Relaxed point defects in InDyS2 (R-3m)

Each is one defect in a periodic cell, named by the atoms that it adds and removes. Nearby atoms may have rearranged, and its site needn't be the most stable one. Unless it was free, the lattice is the bulk crystal's, which may come from another functional.

One interstitial H atom (Dy12HIn12S24, charge +1), loosely relaxed in r2SCAN+rVV10:
49
Lattice="-7.8936 2.2787 -7.4579 -1.9734 -7.9754 -7.4579 -9.867 1.1393 7.4579" pbc="T T T"
Dy -9.883 -3.342 -11.314
S -9.924 -5.67 -9.78
S -5.929 -5.686 -9.703
S -11.816 -2.266 -9.731
S -7.909 -2.272 -9.745
H -10.618 -5.231 -8.677
In -9.865 -1.174 -7.681
In -15.786 -4.58 -7.583
In -7.907 2.253 -7.4
In -7.865 -4.54 -7.233
In -11.891 -4.508 -6.965
S -3.961 -6.82 -5.309
S -17.77 -3.426 -5.276
S -13.768 -3.444 -5.275
S -5.975 -3.426 -5.27
S -11.887 -0.031 -5.292
S -7.916 -6.801 -5.245
S -9.89 -3.436 -5.222
S -7.882 0.026 -5.242
Dy -9.948 1.117 -3.852
Dy -15.811 -2.277 -3.767
Dy -3.956 -2.286 -3.796
Dy -13.82 1.144 -3.767
Dy -5.853 1.109 -3.796
Dy -13.823 -5.705 -3.7
Dy -9.865 -5.691 -3.66
Dy -5.91 -5.699 -3.739
Dy -11.844 -2.26 -3.701
Dy -7.904 -2.25 -3.725
S -5.91 -1.141 -2.253
S -11.846 2.264 -2.267
S -11.869 -4.549 -2.194
S -7.874 -4.545 -2.214
S -1.998 -1.169 -2.239
S -13.846 -1.133 -2.241
S -9.885 -1.104 -2.236
S -15.792 2.258 -2.222
In -11.831 0.047 -0.175
In -13.832 -3.405 -0.086
In -5.891 -3.41 -0.125
In -15.816 0.003 -0.054
In -3.961 0.005 -0.085
In -9.873 -3.414 0.009
In -7.872 -0.038 0.123
S -11.828 -2.227 2.134
S -7.901 -2.263 2.163
S -13.802 1.154 2.187
S -9.849 1.187 2.216
Dy -9.867 -1.134 3.695

One interstitial H atom (Dy12HIn12S24, charge -1), relaxed in r2SCAN+rVV10:
49
Lattice="-7.8936 2.2787 -7.4579 -1.9734 -7.9754 -7.4579 -9.867 1.1393 7.4579" pbc="T T T"
In -9.863 -5.647 -14.86
Dy -9.859 -3.384 -11.199
S -5.969 -5.721 -9.658
S -11.87 -2.291 -9.727
S -7.884 -2.239 -9.685
S -9.869 -5.506 -9.546
In -3.977 -4.571 -7.491
In -11.867 -4.491 -7.549
In -7.87 -4.456 -7.49
In -15.834 -4.579 -7.409
In -9.907 -1.158 -7.372
In -5.876 -1.152 -7.393
S -7.894 0.006 -5.589
S -7.89 -6.829 -5.279
S -3.906 -6.878 -5.201
S -17.798 -3.493 -5.183
S -13.876 -3.447 -5.248
S -9.82 -3.352 -5.21
S -5.94 -3.351 -5.202
S -11.765 0.015 -5.211
Dy -9.859 -5.663 -3.754
Dy -5.916 -5.689 -3.769
Dy -11.874 -2.293 -3.774
Dy -13.784 1.138 -3.752
Dy -13.859 -5.709 -3.739
Dy -15.826 -2.305 -3.738
Dy -3.919 -2.281 -3.738
Dy -7.894 -2.104 -3.64
Dy -6.09 1.047 -3.617
Dy -9.72 1.058 -3.642
H -7.91 -0.006 -3.068
S -11.87 -4.559 -2.27
S -13.834 -1.157 -2.271
S -15.759 2.3 -2.252
S -7.886 -4.518 -2.231
S -1.937 -1.145 -2.226
S -11.804 2.273 -2.231
S -10.053 -1.242 -2.092
S -5.76 -1.227 -2.085
In -9.907 -3.511 -0.082
In -5.882 -3.472 -0.087
In -11.942 0.022 -0.089
In -3.855 -0.026 -0.026
In -7.906 -0.007 0.097
S -11.81 -2.254 2.175
S -7.871 -2.282 2.189
S -9.865 1.168 2.188
S -13.904 1.152 2.276
Dy -9.842 -1.12 3.703
